Relaxed structures: F-43m AlP(110) on Pnma NdGaO3(001)

2 cells of AlP(110) on 1 of NdGaO3(001), with [001] along [100]; the film is strained by +0.7% and −0.2% in the plane and −0.1% along its normal. The learned potential PET-MAD placed the film on the substrate, for up to three pairs of terminations. DFT then relaxed up to 6 Å on each side of the interface, with the rest of the substrate held and the rest of the film rigid, and the same atoms of each slab alone.

The interface (20 Al, 14 Ga, 14 Nd, 42 O and 20 P atoms), relaxed in r2SCAN+rVV10:
110
Lattice="5.5025 0 0 0 7.7085 0 0 0 51.2" pbc="T T F"
O 1.823 0.044 6.789
O 1.821 3.811 6.79
O 5.271 5.782 7.396
Nd 2.832 1.931 7.723
Nd 2.754 5.785 7.705
O 5.381 1.927 7.829
Ga 0.217 3.917 7.789
Ga 0.218 7.65 7.789
O 4.04 4.003 8.941
O 4.041 7.559 8.942
O 1.213 4.1 9.412
O 1.214 7.458 9.41
O 2.672 1.927 10.142
Ga 2.776 0.013 10.534
Nd 0.121 1.928 10.458
Ga 2.776 3.843 10.535
Nd 5.337 5.782 10.467
O 2.856 5.782 10.855
O 4.34 0.293 11.705
O 4.34 3.561 11.705
O 1.591 0.33 12.124
O 1.591 3.524 12.124
O 0.095 5.781 12.837
Nd 2.995 1.927 13.214
Ga 0 0 13.27
Ga 0 3.854 13.27
Nd 2.507 5.781 13.326
O 5.408 1.927 13.704
O 3.911 4.184 14.416
O 3.911 7.379 14.416
O 1.16 4.184 14.836
O 1.16 7.379 14.836
O 2.657 1.927 15.548
Nd 5.259 5.781 15.925
Ga 2.751 0 15.982
Nd 0.244 1.927 16.038
Ga 2.751 3.854 15.982
O 2.846 5.781 16.415
O 4.343 0.33 17.127
O 4.343 3.524 17.127
O 1.591 0.33 17.547
O 1.591 3.524 17.547
O 0.095 5.781 18.259
Nd 2.995 1.927 18.637
Ga 0 0 18.693
Ga 0 3.854 18.693
Nd 2.507 5.781 18.749
O 5.408 1.927 19.127
O 3.898 4.158 19.793
O 3.898 7.404 19.793
O 1.157 4.136 20.269
O 1.157 7.426 20.269
O 2.655 1.927 21.068
Nd 5.273 5.781 21.321
Ga 2.76 3.865 21.372
Ga 2.76 7.697 21.372
Nd 0.247 1.927 21.512
O 2.816 5.781 21.688
O 4.375 0.169 22.456
O 4.375 3.685 22.456
O 1.684 0.207 23.089
O 1.684 3.647 23.089
O 0.159 5.781 23.722
Nd 2.776 5.781 24.048
Ga 0.001 0.001 24.053
Nd 3.044 1.927 24.079
O 5.426 1.927 24.097
Ga 0.001 3.853 24.053
O 3.997 4.006 25.196
O 3.997 7.557 25.196
P 2 1.927 26.758
P 1.856 5.781 26.775
Al 3.315 3.904 26.863
Al 3.315 7.658 26.863
P 4.765 0.001 28.713
Al 0.64 1.927 28.674
P 4.765 3.853 28.713
Al 0.611 5.781 28.743
Al 3.378 0.009 30.64
P 1.989 1.927 30.632
Al 3.378 3.844 30.64
P 2.013 5.781 30.649
P 4.754 0 32.571
Al 0.627 1.927 32.571
P 4.754 3.854 32.571
Al 0.627 5.781 32.571
Al 3.379 0 34.5
P 2.003 1.927 34.5
Al 3.379 3.854 34.5
P 2.003 5.781 34.5
P 4.754 0 36.429
Al 0.627 1.927 36.429
P 4.754 3.854 36.429
Al 0.627 5.781 36.429
Al 3.379 0 38.359
P 2.003 1.927 38.359
Al 3.379 3.854 38.359
P 2.003 5.781 38.359
P 4.731 0.002 40.3
Al 0.611 1.929 40.261
P 4.731 3.856 40.3
Al 0.611 5.783 40.261
P 2 1.926 42.195
P 2 5.781 42.195
Al 3.376 3.853 42.284
Al 3.376 7.707 42.284
Al 0.216 1.928 43.693
Al 0.216 5.782 43.693
P 4.609 3.853 44.301
P 4.609 7.707 44.301

The strained slab of F-43m AlP(110) alone (20 Al and 20 P atoms), relaxed in r2SCAN+rVV10:
40
Lattice="5.5025 0 0 0 7.7085 0 0 0 30.72" pbc="T T F"
P 1.86 1.925 6.505
P 1.86 5.779 6.505
Al 2.979 3.852 7.114
Al 2.979 7.706 7.114
Al 0.633 1.925 8.523
Al 0.633 5.779 8.524
P 4.756 3.852 8.62
P 4.756 7.706 8.62
P 1.973 1.925 10.518
P 1.973 5.779 10.518
Al 3.363 3.852 10.558
Al 3.363 7.706 10.558
Al 0.623 1.924 12.469
P 4.75 3.851 12.469
Al 0.623 5.778 12.469
P 4.75 7.705 12.469
P 1.999 1.924 14.398
Al 3.375 3.851 14.398
P 1.999 5.778 14.398
Al 3.375 7.705 14.398
Al 0.623 1.924 16.328
P 4.75 3.851 16.328
Al 0.623 5.778 16.328
P 4.75 7.705 16.328
P 1.999 1.924 18.257
Al 3.375 3.851 18.257
P 1.999 5.778 18.257
Al 3.375 7.705 18.257
Al 0.607 1.926 20.159
P 4.727 3.853 20.199
Al 0.607 5.78 20.159
P 4.727 7.707 20.199
P 1.996 1.924 22.093
P 1.996 5.778 22.093
Al 3.371 3.85 22.182
Al 3.371 7.704 22.182
Al 0.212 1.925 23.591
Al 0.212 5.779 23.591
P 4.604 3.85 24.2
P 4.604 7.704 24.2

The interface (20 Al, 14 Ga, 14 Nd, 42 O and 20 P atoms), relaxed in r2SCAN+rVV10:
110
Lattice="5.5025 0 0 0 7.7085 0 0 0 50.4" pbc="T T F"
O 3.449 0.151 6.502
O 1.671 3.879 6.517
O 0.166 6.019 7.196
Ga 5.07 0.04 7.461
Nd 2.57 5.934 7.531
Nd 2.657 2.074 7.566
Ga 0.163 4.015 7.554
O 0.077 1.833 7.675
O 4.004 4.089 8.388
O 1.39 7.52 9.131
O 4.171 7.469 9.095
O 1.181 4.035 9.222
O 2.804 1.987 9.992
Nd 0.1 1.84 10.253
Nd 5.409 5.813 10.3
Ga 2.779 0.016 10.402
Ga 2.717 3.843 10.453
O 2.833 5.734 10.709
O 4.379 3.582 11.49
O 4.317 0.293 11.629
O 1.591 0.33 11.979
O 1.591 3.524 11.979
O 0.095 5.781 12.691
Ga 0 0 13.125
Nd 2.995 1.927 13.069
Ga 0 3.854 13.125
Nd 2.507 5.781 13.181
O 5.408 1.927 13.559
O 3.911 4.184 14.271
O 3.911 7.379 14.271
O 1.16 4.184 14.691
O 1.16 7.379 14.691
O 2.657 1.927 15.403
Ga 2.751 0 15.836
Ga 2.751 3.854 15.836
Nd 5.259 5.781 15.78
Nd 0.244 1.927 15.893
O 2.846 5.781 16.27
O 4.343 0.33 16.982
O 4.343 3.524 16.982
O 1.591 0.33 17.402
O 1.591 3.524 17.402
O 0.095 5.781 18.114
Ga 0 0 18.548
Nd 2.995 1.927 18.492
Ga 0 3.854 18.548
Nd 2.507 5.781 18.604
O 5.408 1.927 18.981
O 3.897 4.181 19.663
O 3.926 7.384 19.721
O 1.172 4.171 20.117
O 1.176 7.373 20.117
O 2.638 1.921 20.809
Nd 5.249 5.757 21.144
Ga 2.734 0.007 21.305
Nd 0.23 1.91 21.302
Ga 2.754 3.831 21.282
O 2.862 5.775 21.727
O 4.404 3.549 22.279
O 4.255 0.373 22.486
O 1.546 0.415 22.867
O 1.587 3.448 22.891
O 0.278 5.789 23.425
Ga 5.446 3.927 23.886
Ga 5.483 7.68 23.891
Nd 2.632 5.749 24.101
Nd 2.899 1.975 24.167
O 5.278 1.877 24.538
O 3.868 4.031 24.87
O 4.267 7.054 25.197
P 1.477 0.231 26.332
Al 0.078 2.135 26.323
P 1.116 4.262 26.285
Al 5.264 6.284 26.462
P 4.023 2.194 28.133
Al 2.627 4.128 28.13
Al 2.688 0.253 28.315
P 3.992 6.032 28.369
Al 5.372 2.216 30.13
P 1.307 4.095 30.129
P 1.249 0.288 30.181
Al 5.445 6.021 30.208
Al 2.65 0.263 32.091
P 4.025 2.19 32.091
Al 2.65 4.117 32.091
P 4.025 6.044 32.091
P 1.274 0.263 34.02
Al 5.401 2.19 34.02
P 1.274 4.117 34.02
Al 5.401 6.044 34.02
Al 2.65 0.263 35.95
P 4.025 2.19 35.95
Al 2.65 4.117 35.95
P 4.025 6.044 35.95
P 1.274 0.263 37.879
Al 5.401 2.19 37.879
P 1.274 4.117 37.879
Al 5.401 6.044 37.879
Al 2.667 0.265 39.781
P 4.048 2.192 39.821
Al 2.667 4.119 39.781
P 4.048 6.046 39.821
P 1.277 0.263 41.715
P 1.277 4.117 41.715
Al 5.404 2.189 41.804
Al 5.404 6.044 41.804
Al 3.061 0.264 43.213
Al 3.061 4.118 43.213
P 4.171 2.189 43.822
P 4.171 6.044 43.822
